Relaxed structures from a DFT study of CHCHNH adsorbed on Ni/Si-terminated NiSi(010) (axes b < a < c)

They can include metastable forms and reference structures, such as a clean host or a free molecule. Learned potentials proposed many of the starting structures, and made any amorphous part.

A slab (C2H3NNi40Si40), relaxed in rev-vdW-DF2 with the first 32 atoms held:
86
Lattice="11.2008 0 0 -5.6004 10.3126 0 0 0 22.5" pbc="T T F"
Ni 1.742 0.04 6
Ni 7.342 0.04 6
Si -0.473 0.931 6
Si 5.128 0.931 6
Ni 1.058 2.618 6
Ni 6.659 2.618 6
Si 3.273 3.509 6
Si 8.873 3.509 6
Ni 1.742 5.196 6
Ni 7.343 5.196 6
Si -0.473 6.087 6
Si 5.128 6.087 6
Ni 1.058 7.774 6
Ni 6.659 7.774 6
Si -2.328 8.666 6
Si 3.273 8.666 6
Si 2.328 1.647 7.682
Si 7.928 1.647 7.682
Ni -1.058 2.538 7.682
Ni 4.542 2.538 7.682
Si 0.473 4.225 7.682
Si 6.073 4.225 7.682
Ni -1.742 5.117 7.682
Ni 3.858 5.117 7.682
Si -3.273 6.803 7.682
Si 2.328 6.803 7.682
Ni -1.058 7.695 7.682
Ni 4.542 7.695 7.682
Si 0.473 9.382 7.682
Si 6.073 9.382 7.682
Ni -1.742 10.273 7.682
Ni 3.858 10.273 7.682
Si -0.445 0.944 9.337
Ni 6.639 2.631 9.345
Si 8.839 3.516 9.328
Si -0.467 6.105 9.333
Ni 1.057 7.784 9.343
Ni 6.648 7.78 9.339
Si -2.342 8.68 9.346
Si 3.259 8.68 9.34
Ni 1.759 0.057 9.359
Ni 7.331 0.057 9.385
Si 5.119 0.937 9.36
Ni 1.079 2.636 9.392
Si 3.293 3.515 9.367
Ni 1.758 5.196 9.363
Ni 7.328 5.201 9.373
Si 5.133 6.059 9.365
Si 7.937 1.693 11.041
Ni -1.089 2.556 10.979
Si 0.4 4.265 10.99
Ni -1.76 5.145 10.984
Si -3.294 6.817 11.033
Si 2.372 6.787 11.007
Ni -1.101 7.696 11.01
Ni 4.548 7.686 10.98
Si 0.436 9.351 11.029
Si 6.06 9.376 11.015
Ni 3.889 10.289 10.988
Si 2.36 1.639 11.07
Ni 4.535 2.528 11.079
Si 6.111 4.159 11.114
Ni 3.904 5.093 11.104
Ni -1.723 10.277 11.082
Ni 7.404 0.022 12.436
Ni 1.005 2.689 12.484
Ni 1.676 5.248 12.51
Ni 1.073 7.774 12.53
Ni 1.716 0.066 12.569
Si -0.396 0.924 12.62
Si 5.281 0.922 12.646
Ni 7.374 5.258 12.606
Ni 6.648 7.835 12.589
Si 3.225 8.604 12.634
Ni 6.77 2.639 12.735
Si 3.146 3.511 12.693
Si 8.859 3.531 12.666
Si -0.456 6.077 12.68
Si 5.235 6.103 12.658
Si -2.422 8.637 12.675
C 5.492 1.666 14.332
N 3.804 3.438 14.364
C 4.811 2.729 14.909
H 6.186 1.159 15.009
H 3.42 4.16 14.976
H 5.085 3.03 15.928

A slab (C2H3NNi40Si40), relaxed in rev-vdW-DF2 with the first 32 atoms held:
86
Lattice="11.2008 0 0 -5.6004 10.3126 0 0 0 22.5" pbc="T T F"
Ni 1.742 0.04 6
Ni 7.342 0.04 6
Si -0.473 0.931 6
Si 5.128 0.931 6
Ni 1.058 2.618 6
Ni 6.659 2.618 6
Si 3.273 3.509 6
Si 8.873 3.509 6
Ni 1.742 5.196 6
Ni 7.343 5.196 6
Si -0.473 6.087 6
Si 5.128 6.087 6
Ni 1.058 7.774 6
Ni 6.659 7.774 6
Si -2.328 8.666 6
Si 3.273 8.666 6
Si 2.328 1.647 7.682
Si 7.928 1.647 7.682
Ni -1.058 2.538 7.682
Ni 4.542 2.538 7.682
Si 0.473 4.225 7.682
Si 6.073 4.225 7.682
Ni -1.742 5.117 7.682
Ni 3.858 5.117 7.682
Si -3.273 6.803 7.682
Si 2.328 6.803 7.682
Ni -1.058 7.695 7.682
Ni 4.542 7.695 7.682
Si 0.473 9.382 7.682
Si 6.073 9.382 7.682
Ni -1.742 10.273 7.682
Ni 3.858 10.273 7.682
Ni 7.363 0.04 9.338
Si -0.457 0.931 9.344
Si 5.143 0.94 9.346
Si 8.834 3.506 9.329
Si -0.428 6.102 9.31
Ni 1.082 7.795 9.348
Si -2.348 8.69 9.322
Ni 1.744 0.058 9.355
Ni 1.076 2.628 9.387
Ni 6.645 2.632 9.365
Si 3.285 3.522 9.367
Ni 1.766 5.206 9.36
Ni 7.312 5.205 9.387
Si 5.095 6.091 9.386
Ni 6.632 7.781 9.358
Si 3.295 8.65 9.376
Ni -1.732 5.133 10.921
Ni -1.053 7.72 10.94
Si 7.949 1.624 11.023
Ni -1.085 2.528 10.979
Si 0.409 4.245 10.988
Si -3.215 6.847 10.974
Si 0.486 9.389 11.017
Si 6.049 9.366 11.023
Ni -1.707 10.275 11.013
Ni 3.873 10.26 11.021
Si 2.374 1.646 11.067
Ni 4.522 2.537 11.055
Si 6.031 4.223 11.078
Ni 3.869 5.112 11.13
Si 2.329 6.796 11.063
Ni 4.514 7.675 11.137
Ni 1.752 0.041 12.544
Ni 1.014 2.667 12.474
Ni 1.609 5.25 12.537
Ni 7.422 5.264 12.468
Ni 6.725 7.813 12.525
Ni 7.349 0.071 12.586
Si -0.381 0.904 12.635
Si 5.241 0.908 12.636
Ni 6.701 2.644 12.55
Si 8.825 3.505 12.621
Si -0.518 6.1 12.648
Ni 1.007 7.809 12.567
Si 3.146 3.553 12.728
Si 5.255 6.07 12.745
Si -2.339 8.623 12.674
Si 3.155 8.647 12.705
N 4.801 5.809 14.445
C 3.684 3.63 14.49
C 4.272 4.714 15.079
H 5.178 6.511 15.082
H 3.333 2.849 15.17
H 4.358 4.749 16.171

A slab (C2H3NNi40Si40), relaxed in rev-vdW-DF2 with the first 32 atoms held:
86
Lattice="11.2008 0 0 -5.6004 10.3126 0 0 0 22.5" pbc="T T F"
Ni 1.742 0.04 6
Ni 7.342 0.04 6
Si -0.473 0.931 6
Si 5.128 0.931 6
Ni 1.058 2.618 6
Ni 6.659 2.618 6
Si 3.273 3.509 6
Si 8.873 3.509 6
Ni 1.742 5.196 6
Ni 7.343 5.196 6
Si -0.473 6.087 6
Si 5.128 6.087 6
Ni 1.058 7.774 6
Ni 6.659 7.774 6
Si -2.328 8.666 6
Si 3.273 8.666 6
Si 2.328 1.647 7.682
Si 7.928 1.647 7.682
Ni -1.058 2.538 7.682
Ni 4.542 2.538 7.682
Si 0.473 4.225 7.682
Si 6.073 4.225 7.682
Ni -1.742 5.117 7.682
Ni 3.858 5.117 7.682
Si -3.273 6.803 7.682
Si 2.328 6.803 7.682
Ni -1.058 7.695 7.682
Ni 4.542 7.695 7.682
Si 0.473 9.382 7.682
Si 6.073 9.382 7.682
Ni -1.742 10.273 7.682
Ni 3.858 10.273 7.682
Si -0.453 0.913 9.342
Si 5.144 0.917 9.337
Ni 1.047 2.629 9.322
Si 3.221 3.51 9.309
Si 8.859 3.542 9.323
Si 5.165 6.12 9.309
Ni 1.034 7.775 9.348
Ni 7.344 0.044 9.369
Ni 1.736 0.058 9.403
Ni 6.666 2.63 9.359
Ni 1.721 5.208 9.369
Ni 7.368 5.217 9.358
Si -0.496 6.061 9.403
Ni 6.677 7.792 9.372
Si -2.335 8.668 9.361
Si 3.27 8.689 9.356
Ni -1.066 2.544 10.917
Ni 4.53 2.544 10.907
Ni 3.876 5.144 10.904
Si 7.95 1.652 11.029
Si 6.034 4.254 10.98
Si 2.354 6.833 10.996
Ni 4.526 7.699 11.01
Si 0.417 9.358 11.021
Ni -1.773 10.299 11.023
Ni 9.509 0.005 11.079
Si 2.328 1.734 11.079
Si 0.539 4.12 11.101
Si -3.26 6.732 11.087
Ni -1.099 7.676 11.066
Si 6.049 9.372 11.062
Ni -1.679 5.051 11.18
Ni 7.31 0.063 12.511
Ni 6.565 2.656 12.485
Ni 1.863 5.249 12.524
Ni 1.656 0.141 12.567
Si 5.183 0.901 12.623
Ni 7.297 5.145 12.591
Si -0.28 6.083 12.635
Ni 1.097 7.826 12.562
Ni 6.602 7.754 12.562
Si -2.519 8.691 12.614
Si 3.208 8.676 12.642
Si -0.463 1.164 12.733
Si 8.755 3.336 12.721
Si 3.455 3.58 12.663
Si 5.147 5.982 12.681
Ni 1.298 2.73 12.834
C 9.678 2.15 14.063
N 0.554 3.218 14.539
H 8.875 1.636 14.609
C -0.656 2.93 14.923
H 1.079 3.823 15.176
H -1.024 3.295 15.893
